Relaxed structures from a DFT study of one NH3 molecule in porous organosilicate glass (SiCOH) with two methyl groups to three Si (modelled as Si27C18O45H54)

They can include metastable forms, forms that only their symmetry keeps from distorting, and reference structures, such as a clean host or a free molecule. Many lattices were held, and may come from another functional. Learned potentials proposed many of the starting structures, and made any amorphous part.

A cell of the film with one added NH3 (18 C, 57 H, 1 N, 45 O and 27 Si atoms), relaxed in r2SCAN+rVV10:
148
Lattice="13.3844 -0.1208 0.0651 -0.1024 13.5384 -0.6705 0.1121 -0.6492 11.4552" pbc="T T T"
C 0.919 7.895 0.206
C 7.527 11.98 0.191
O 10.356 12.177 0.215
O 6.04 4.794 0.348
H 11.343 5.247 0.322
H 0.508 6.882 0.265
H 2.726 0.248 0.38
H 7.531 10.899 0.36
Si 8.508 2.032 0.519
H 0.14 8.606 0.498
Si 11.817 11.543 0.526
H 1.848 12.398 0.467
H 6.604 12.386 0.619
C 2.613 13.166 0.612
H 3.585 12.669 0.678
O 12.242 1.347 0.784
O 5.094 1.611 0.888
H 1.735 7.956 0.929
Si 9.013 12.758 0.944
O 9.092 0.842 1.438
O 7.874 3.198 1.444
O 11.709 10.195 1.403
O 12.691 12.637 1.364
H 1.743 10.474 1.544
Si 6.685 4.286 1.757
H 8.121 6.228 2.111
Si 12.749 0.727 2.184
H 2.817 9.252 2.23
C 2.282 10.179 2.449
O 0.848 1.388 2.472
Si 4.984 1.996 2.465
H 11.037 7.372 2.48
H 9.576 8.37 2.53
O 9.087 12.413 2.526
O 5.521 3.531 2.628
Si 2.308 0.704 2.716
C 7.37 5.697 2.704
H 3.028 10.953 2.656
O 3.417 1.89 2.889
H 6.587 6.409 2.981
C 10.544 8.193 3.011
Si 11.564 9.721 2.962
H 7.057 0.873 3.186
O 11.714 1.167 3.342
H 5.646 -0.167 3.471
C 6.009 0.867 3.502
H 7.856 5.352 3.621
O 13.043 9.426 3.551
O 10.866 10.922 3.807
Si 1.162 9.983 3.904
H 1.966 5.316 4.007
H 10.352 7.869 4.039
Si 9.71 12.054 3.984
O 2.233 -0.111 4.131
H 4.715 8.412 4.119
H 5.981 1.198 4.545
H 3.446 4.489 4.509
Si 1.112 12.974 4.641
H 4.65 10.083 4.697
H 7.906 10.562 4.734
H 1.866 3.761 4.83
C 2.414 4.708 4.801
O 1.104 11.37 4.753
Si 11.794 0.772 4.931
O 1.742 8.838 4.903
C 4.607 9.037 5.013
O 13.113 -0.159 5.081
C 8.381 11.474 5.11
H 7.606 12.24 5.212
O 10.496 -0.143 5.286
H 12.67 2.937 5.624
H 12.217 7.633 5.587
H 5.465 8.833 5.663
H 3.468 2.47 5.77
Si 3.033 8.617 5.873
C 11.898 2.255 5.998
H 10.957 2.811 6.048
H 5.394 6.26 5.998
H 4.202 11.999 6.002
H 8.781 11.262 6.107
H 4.472 1.077 6.166
H 6.821 5.483 6.19
O 3.075 7.051 6.279
Si 2.303 5.622 6.388
H 5.616 12.957 6.489
C 3.859 1.874 6.597
N 6.222 6.204 6.589
C 12.315 7.968 6.623
H 12.936 8.868 6.62
O 1.702 0.025 6.721
O 0.739 5.865 6.751
C 4.928 12.166 6.804
H 5.509 11.246 6.927
H 12.184 1.976 7.017
H 11.319 8.23 6.994
H 4.5 2.517 7.209
O 2.847 9.507 7.212
H 11.786 12.022 7.185
H 9.756 0.787 7.415
H 5.893 5.841 7.483
Si 2.519 1.113 7.599
O 3.045 4.821 7.605
Si 13.049 6.638 7.654
H 11.238 10.435 7.751
O 1.447 2.212 8.144
C 11.548 11.431 8.077
H 8.367 1.552 8.214
O 11.843 5.655 8.158
H 7.563 3.863 8.308
C 9.283 0.978 8.382
O 0.844 10.722 8.393
Si 4.096 12.618 8.386
Si 2.338 10.138 8.604
H 10.701 11.903 8.585
H 8.986 0.015 8.81
O 3.141 0.304 8.869
O 0.435 7.375 8.888
O 10.751 3.36 8.962
O 3.348 11.327 9.03
Si 3.287 4.996 9.199
Si 12.997 11.335 9.202
C 7.551 4.236 9.336
Si 11.808 4.543 9.341
H 7.677 5.324 9.292
O 13.31 3.919 9.4
Si 10.405 1.874 9.526
Si 1.145 3.011 9.522
O 4.84 4.783 9.563
O 2.835 6.472 9.644
O 0.106 12.938 9.611
O 11.817 1.078 9.691
O 2.305 9.024 9.777
H 8.42 3.828 9.855
O 5.545 2.264 10.042
O 2.444 3.852 9.985
Si 1.648 7.541 9.96
O 5.318 -0.405 10.114
Si 5.987 3.836 10.21
O 12.639 10.519 10.579
H 7.601 11.506 10.567
Si 12.981 0.713 10.749
O 0.775 1.938 10.672
Si 5.858 0.9 10.873
C 11.294 5.292 10.944
H 10.223 5.52 10.907
O 7.467 0.757 11.015
O 9.755 2.023 11.019
H 11.827 6.223 11.153

A cell of the film with one added NH3 (18 C, 57 H, 1 N, 45 O and 27 Si atoms), relaxed in r2SCAN+rVV10:
148
Lattice="13.3844 -0.1208 0.0651 -0.1024 13.5384 -0.6705 0.1121 -0.6492 11.4552" pbc="T T T"
C 0.93 7.876 0.199
C 7.529 11.963 0.165
O 10.357 12.163 0.194
H 11.36 5.242 0.299
H 0.521 6.861 0.255
H 7.531 10.883 0.341
H 2.724 0.228 0.366
O 6.038 4.777 0.362
Si 8.509 2.021 0.505
H 0.152 8.583 0.502
Si 11.816 11.529 0.508
H 1.847 12.376 0.451
H 6.604 12.373 0.584
C 2.611 13.144 0.597
H 3.583 12.646 0.662
O 12.25 1.338 0.766
O 5.097 1.586 0.885
H 1.752 7.933 0.914
Si 9.013 12.741 0.922
O 12.69 12.624 1.346
O 9.092 0.826 1.418
O 7.88 3.183 1.44
O 11.705 10.183 1.387
H 1.723 10.449 1.532
Si 6.687 4.261 1.766
Si 12.751 0.714 2.167
H 8.142 6.186 2.162
H 2.804 9.235 2.221
C 2.263 10.16 2.438
O 0.851 1.37 2.459
Si 4.989 1.964 2.464
H 11.007 7.364 2.45
H 9.553 8.37 2.509
O 9.085 12.395 2.503
O 5.526 3.497 2.632
H 3.004 10.938 2.643
Si 2.308 0.678 2.704
C 7.362 5.668 2.728
O 3.421 1.858 2.887
Si 11.551 9.705 2.945
H 6.577 6.392 2.969
C 10.521 8.184 2.988
H 7.062 0.836 3.175
O 11.714 1.155 3.322
H 5.65 -0.202 3.467
C 6.015 0.831 3.496
O 13.026 9.397 3.536
H 7.804 5.318 3.666
O 10.86 10.909 3.792
Si 1.143 9.959 3.892
H 1.959 5.3 3.997
H 10.33 7.856 4.014
Si 9.704 12.042 3.964
O 2.225 -0.144 4.115
H 4.705 8.419 4.09
H 5.993 1.164 4.539
H 3.439 4.467 4.484
H 4.572 10.104 4.612
Si 1.102 12.951 4.626
H 7.895 10.557 4.715
O 1.078 11.347 4.739
H 1.858 3.75 4.83
C 2.412 4.693 4.788
Si 11.789 0.761 4.911
O 1.722 8.816 4.894
C 4.579 9.068 4.964
O 13.107 -0.169 5.068
C 8.372 11.468 5.089
H 7.599 12.236 5.186
O 10.489 -0.153 5.263
H 12.662 2.927 5.602
H 12.224 7.615 5.57
H 5.446 8.927 5.617
H 3.474 2.426 5.73
Si 3.029 8.613 5.848
C 11.891 2.246 5.978
H 10.949 2.8 6.028
H 4.226 11.982 5.989
H 4.479 1.04 6.148
H 8.768 11.259 6.087
O 3.101 7.043 6.243
Si 2.326 5.616 6.371
H 5.403 6.589 6.497
H 5.651 12.912 6.497
C 3.863 1.842 6.566
C 12.321 7.952 6.606
H 12.939 8.853 6.603
O 1.7 -0.003 6.705
H 6.987 6.237 6.721
O 0.768 5.865 6.756
C 4.944 12.135 6.802
H 5.503 11.204 6.934
H 12.177 1.966 6.997
H 11.324 8.209 6.979
N 6.211 6.785 7.088
H 4.499 2.493 7.173
O 2.843 9.49 7.196
H 11.777 12.008 7.173
H 9.758 0.775 7.401
Si 2.522 1.089 7.574
O 3.087 4.818 7.582
Si 13.057 6.627 7.642
H 11.237 10.416 7.735
H 5.983 6.383 7.996
O 1.454 2.195 8.114
O 11.85 5.634 8.129
C 11.543 11.413 8.064
H 8.369 1.544 8.197
H 7.535 3.925 8.305
C 9.284 0.967 8.367
O 0.842 10.708 8.374
Si 4.099 12.601 8.373
Si 2.336 10.124 8.587
H 10.696 11.88 8.575
H 8.984 0.005 8.795
O 3.145 0.286 8.846
O 10.748 3.348 8.946
O 0.417 7.367 8.89
O 3.345 11.313 9.016
Si 3.294 4.988 9.182
Si 12.995 11.318 9.185
Si 11.812 4.526 9.316
O 13.31 3.895 9.372
C 7.547 4.229 9.356
H 7.711 5.312 9.386
Si 10.406 1.861 9.512
Si 1.15 2.992 9.492
O 4.839 4.787 9.588
O 2.826 6.462 9.615
O 0.104 12.922 9.593
O 11.819 1.066 9.675
H 8.408 3.763 9.837
O 2.299 9.012 9.764
Si 1.643 7.53 9.948
O 5.532 2.258 10.047
O 2.445 3.839 9.952
O 5.315 -0.416 10.105
Si 5.98 3.827 10.224
H 7.611 11.481 10.54
O 0.784 1.92 10.644
O 12.641 10.502 10.563
Si 12.985 0.699 10.73
Si 5.853 0.888 10.866
C 11.307 5.283 10.919
H 10.236 5.511 10.887
O 7.464 0.754 11.001
O 9.756 2.011 11.006
H 11.842 6.215 11.121
